Relaxed structures: I4/mmm Rb2HgO2(001) on F-43m CdTe(100)

5 cells of Rb2HgO2(001) on 4 of CdTe(100), with [120] along [01-1]; the film is strained by +1.0% and +1.0% in the plane and −0.4% along its normal. The learned potential PET-MAD placed the film on the substrate, for up to three pairs of terminations. DFT then relaxed up to 6 Å on each side of the interface, with the rest of the substrate held and the rest of the film rigid, and the same atoms of each slab alone.

The interface (28 Cd, 15 Hg, 30 O, 30 Rb and 28 Te atoms), relaxed in r2SCAN+rVV10:
131
Lattice="0 9.2304 0 -9.2304 0 0 0 0 56" pbc="T T F"
Cd -6.926 2.304 6.91
Te -4.296 2.308 6.942
Te -0.323 2.311 6.946
Te -8.912 6.923 6.942
Te -4.938 6.926 6.946
Cd -2.311 6.919 6.91
Cd -4.615 0.003 8.626
Cd 0 0.001 8.622
Cd -4.615 4.616 8.622
Cd 0 4.618 8.626
Te -6.925 0.015 10.273
Te -6.922 4.602 10.273
Te -2.309 4.63 10.273
Te -2.307 9.217 10.273
Cd -6.923 2.308 11.898
Cd -2.308 2.308 11.898
Cd -6.923 6.923 11.898
Cd -2.308 6.923 11.898
Te -4.615 2.308 13.53
Te 0 2.308 13.53
Te -4.615 6.923 13.53
Te 0 6.923 13.53
Cd -4.615 0 15.161
Cd 0 0 15.161
Cd -4.615 4.615 15.161
Cd 0 4.615 15.161
Te -6.923 0 16.793
Te -2.308 0 16.793
Te -6.923 4.615 16.793
Te -2.308 4.615 16.793
Cd -6.923 2.308 18.425
Cd -2.308 2.308 18.425
Cd -6.923 6.923 18.425
Cd -2.308 6.923 18.425
Te -4.615 2.308 20.056
Te 0 2.308 20.056
Te -4.615 6.923 20.056
Te 0 6.923 20.056
Cd -4.615 0 21.688
Cd 0 0 21.688
Cd -4.615 4.615 21.688
Cd 0 4.615 21.688
Te -6.909 9.176 23.273
Te -2.325 9.218 23.277
Te -6.94 4.523 23.37
Te -2.296 4.524 23.38
Cd -6.795 6.918 24.941
Cd -2.347 6.947 24.916
Cd -6.893 2.152 25.013
Cd -2.476 2.168 25.063
Cd -9.213 4.597 26.322
Te -9.194 7.245 26.544
Te -0.05 1.951 26.622
Te -4.559 6.46 26.582
Te -4.708 2.212 26.791
Cd -4.768 8.874 27.892
Rb -5.92 5.275 29.796
Rb -2.009 7.179 29.804
Rb -7.943 9.168 29.805
O -4.968 8.299 29.93
Rb -0.326 3.544 30.072
Rb -3.925 2.027 30.24
O -1.35 0.759 30.493
O -6.821 2.568 30.487
O -3.079 4.68 30.525
O -8.549 6.328 30.459
Hg -4.952 8.285 31.942
Hg -1.289 0.738 32.449
Hg -6.812 2.593 32.443
Hg -8.599 6.327 32.416
Hg -3.093 4.597 32.478
O -4.944 8.18 33.895
O -1.246 0.75 34.414
O -6.787 2.624 34.411
O -3.118 4.473 34.437
O -8.651 6.322 34.386
Rb -4.027 1.706 34.733
Rb -0.335 3.552 34.733
Rb -5.873 5.398 34.733
Rb -2.181 7.244 34.733
Rb -7.719 9.09 34.733
Rb -1.258 0.783 37.087
Rb -6.796 2.629 37.087
Rb -3.104 4.475 37.087
Rb -8.642 6.321 37.087
Rb -4.95 8.167 37.087
O -4.027 1.705 37.477
O -0.335 3.551 37.477
O -5.874 5.397 37.477
O -2.181 7.243 37.477
O -7.72 9.089 37.477
Hg -4.028 1.705 39.462
Hg -0.336 3.551 39.462
Hg -5.874 5.398 39.462
Hg -2.182 7.244 39.462
Hg -7.721 9.09 39.462
O -4.028 1.705 41.447
O -0.336 3.551 41.447
O -5.874 5.397 41.447
O -2.182 7.243 41.447
O -7.72 9.089 41.447
Rb -1.258 0.783 41.836
Rb -6.796 2.629 41.836
Rb -3.104 4.475 41.836
Rb -8.642 6.321 41.836
Rb -4.95 8.167 41.836
Rb -4.027 1.706 44.19
Rb -0.335 3.552 44.19
Rb -5.873 5.398 44.19
Rb -2.181 7.244 44.19
Rb -7.719 9.09 44.19
O -1.258 0.782 44.58
O -6.797 2.628 44.58
O -3.104 4.474 44.58
O -8.643 6.32 44.58
O -4.95 8.166 44.58
Hg -1.258 0.783 46.548
Hg -6.796 2.63 46.548
Hg -3.104 4.476 46.548
Hg -8.642 6.322 46.548
Hg -4.95 8.168 46.548
O -1.255 0.784 48.518
O -6.793 2.63 48.518
O -3.101 4.476 48.518
O -8.639 6.322 48.518
O -4.947 8.168 48.518
Rb -4.026 1.707 48.976
Rb -0.333 3.553 48.976
Rb -5.872 5.399 48.976
Rb -2.179 7.245 48.976
Rb -7.718 9.091 48.976

The strained slab of I4/mmm Rb2HgO2(001) alone (15 Hg, 30 O and 30 Rb atoms), relaxed in r2SCAN+rVV10:
75
Lattice="0 9.2304 0 -9.2304 0 0 0 0 33.6" pbc="T T F"
Rb -4.045 1.6 7.349
Rb -0.352 3.445 7.347
Rb -5.891 5.293 7.347
Rb -2.199 7.138 7.347
Rb -7.737 8.984 7.347
O -1.274 0.679 7.751
O -6.814 2.526 7.751
O -3.121 4.371 7.751
O -8.66 6.218 7.751
O -4.967 8.063 7.752
Hg -1.279 0.672 9.718
Hg -6.817 2.519 9.718
Hg -3.125 4.364 9.718
Hg -8.664 6.211 9.718
Hg -4.971 8.056 9.719
O -1.284 0.666 11.685
O -6.822 2.512 11.685
O -3.13 4.358 11.685
O -8.668 6.204 11.685
O -4.976 8.05 11.686
Rb -4.05 1.59 12.085
Rb -0.358 3.436 12.085
Rb -5.896 5.282 12.085
Rb -2.204 7.128 12.085
Rb -7.743 8.974 12.085
Rb -1.281 0.667 14.439
Rb -6.82 2.513 14.439
Rb -3.127 4.359 14.439
Rb -8.666 6.205 14.439
Rb -4.974 8.051 14.439
O -4.051 1.59 14.829
O -0.359 3.436 14.829
O -5.897 5.282 14.829
O -2.205 7.128 14.829
O -7.743 8.974 14.829
Hg -4.052 1.59 16.814
Hg -0.36 3.436 16.814
Hg -5.898 5.282 16.814
Hg -2.206 7.128 16.814
Hg -7.744 8.974 16.814
O -4.051 1.589 18.799
O -0.359 3.435 18.799
O -5.897 5.281 18.799
O -2.205 7.127 18.799
O -7.743 8.973 18.799
Rb -1.281 0.667 19.188
Rb -6.82 2.513 19.188
Rb -3.127 4.359 19.188
Rb -8.666 6.205 19.188
Rb -4.974 8.051 19.188
Rb -4.051 1.59 21.542
Rb -0.358 3.436 21.542
Rb -5.897 5.282 21.542
Rb -2.204 7.128 21.542
Rb -7.743 8.974 21.542
O -1.282 0.666 21.932
O -6.82 2.513 21.932
O -3.128 4.359 21.932
O -8.666 6.205 21.932
O -4.974 8.051 21.932
Hg -1.282 0.668 23.9
Hg -6.82 2.514 23.9
Hg -3.128 4.36 23.9
Hg -8.666 6.206 23.9
Hg -4.974 8.052 23.9
O -1.278 0.668 25.87
O -6.817 2.514 25.87
O -3.124 4.36 25.87
O -8.663 6.207 25.87
O -4.971 8.053 25.87
Rb -4.049 1.591 26.327
Rb -0.357 3.437 26.327
Rb -5.895 5.283 26.327
Rb -2.203 7.129 26.327
Rb -7.741 8.975 26.327

The interface (28 Cd, 15 Hg, 30 O, 30 Rb and 28 Te atoms), relaxed in r2SCAN+rVV10:
131
Lattice="0 9.2304 0 -9.2304 0 0 0 0 60.48" pbc="T T F"
Te -0.024 2.299 7.54
Te -4.64 6.915 7.54
Cd -9.229 0.595 9.611
Cd -9.217 4.02 9.601
Cd -4.614 5.21 9.611
Cd -4.602 8.635 9.601
Te -6.919 0.006 11.125
Te -2.306 0.007 11.136
Te -6.921 4.622 11.136
Te -2.304 4.622 11.125
Cd -6.899 2.311 12.78
Cd -2.329 2.32 12.782
Cd -6.945 6.935 12.782
Cd -2.283 6.926 12.78
Te -4.615 2.308 14.402
Te 0 2.308 14.402
Te -4.615 6.923 14.402
Te 0 6.923 14.402
Cd -4.615 0 16.034
Cd 0 0 16.034
Cd -4.615 4.615 16.034
Cd 0 4.615 16.034
Te -6.923 0 17.666
Te -2.308 0 17.666
Te -6.923 4.615 17.666
Te -2.308 4.615 17.666
Cd -6.923 2.308 19.298
Cd -2.308 2.308 19.298
Cd -6.923 6.923 19.298
Cd -2.308 6.923 19.298
Te -4.615 2.308 20.929
Te 0 2.308 20.929
Te -4.615 6.923 20.929
Te 0 6.923 20.929
Cd -4.615 0 22.561
Cd 0 0 22.561
Cd -4.615 4.615 22.561
Cd 0 4.615 22.561
Te -6.923 0 24.193
Te -2.308 0 24.193
Te -6.923 4.615 24.193
Te -2.308 4.615 24.193
Cd -6.957 2.325 25.795
Cd -2.289 2.288 25.8
Cd -6.943 6.899 25.853
Cd -2.297 6.948 25.853
Te -4.627 2.301 27.372
Te -0.005 2.307 27.444
Te -4.623 6.937 27.54
Te -0.005 6.924 27.584
Cd -8.556 0.047 29.04
Cd -5.242 0.065 28.999
Cd -4.042 4.566 28.964
Cd -0.696 4.572 29.028
Te -2.414 4.011 31.037
Te -6.87 0.579 31.09
Rb -3.899 0.415 33.825
Rb -0.198 2.262 33.818
Rb -5.723 4.104 33.804
Rb -2.044 6.021 34.02
Rb -7.601 7.733 33.99
O -6.648 1.352 34.278
O -2.986 3.176 34.291
O -8.493 4.986 34.343
O -1.133 8.771 34.345
O -4.824 6.879 34.356
Hg -6.67 1.337 36.248
Hg -2.982 3.182 36.259
Hg -8.505 4.993 36.305
Hg -4.832 6.876 36.316
Hg -1.141 8.761 36.307
O -6.684 1.335 38.217
O -2.987 3.182 38.228
O -8.524 5.021 38.271
O -4.837 6.874 38.282
O -1.147 8.728 38.273
Rb -3.91 0.413 38.642
Rb -0.218 2.259 38.642
Rb -5.757 4.105 38.642
Rb -2.064 5.951 38.642
Rb -7.603 7.798 38.642
Rb -6.68 1.336 40.997
Rb -2.988 3.182 40.997
Rb -8.526 5.029 40.997
Rb -4.834 6.875 40.997
Rb -1.141 8.721 40.997
O -3.911 0.413 41.386
O -0.219 2.259 41.386
O -5.757 4.105 41.386
O -2.065 5.951 41.386
O -7.603 7.797 41.386
Hg -3.912 0.413 43.371
Hg -0.22 2.259 43.371
Hg -5.758 4.105 43.371
Hg -2.066 5.951 43.371
Hg -7.604 7.797 43.371
O -3.911 0.412 45.356
O -0.219 2.258 45.356
O -5.757 4.104 45.356
O -2.065 5.95 45.356
O -7.603 7.797 45.356
Rb -6.68 1.336 45.745
Rb -2.988 3.182 45.745
Rb -8.526 5.028 45.745
Rb -4.834 6.875 45.745
Rb -1.141 8.721 45.745
Rb -3.911 0.413 48.099
Rb -0.218 2.259 48.099
Rb -5.757 4.105 48.099
Rb -2.064 5.952 48.099
Rb -7.603 7.798 48.099
O -6.68 1.336 48.489
O -2.988 3.182 48.489
O -8.526 5.028 48.489
O -4.834 6.874 48.489
O -1.142 8.72 48.489
Hg -6.68 1.337 50.458
Hg -2.988 3.183 50.458
Hg -8.526 5.029 50.458
Hg -4.834 6.875 50.458
Hg -1.142 8.722 50.458
O -6.677 1.337 52.428
O -2.985 3.184 52.428
O -8.523 5.03 52.428
O -4.831 6.876 52.428
O -1.138 8.722 52.428
Rb -3.909 0.414 52.885
Rb -0.217 2.26 52.885
Rb -5.755 4.106 52.885
Rb -2.063 5.952 52.885
Rb -7.601 7.799 52.885
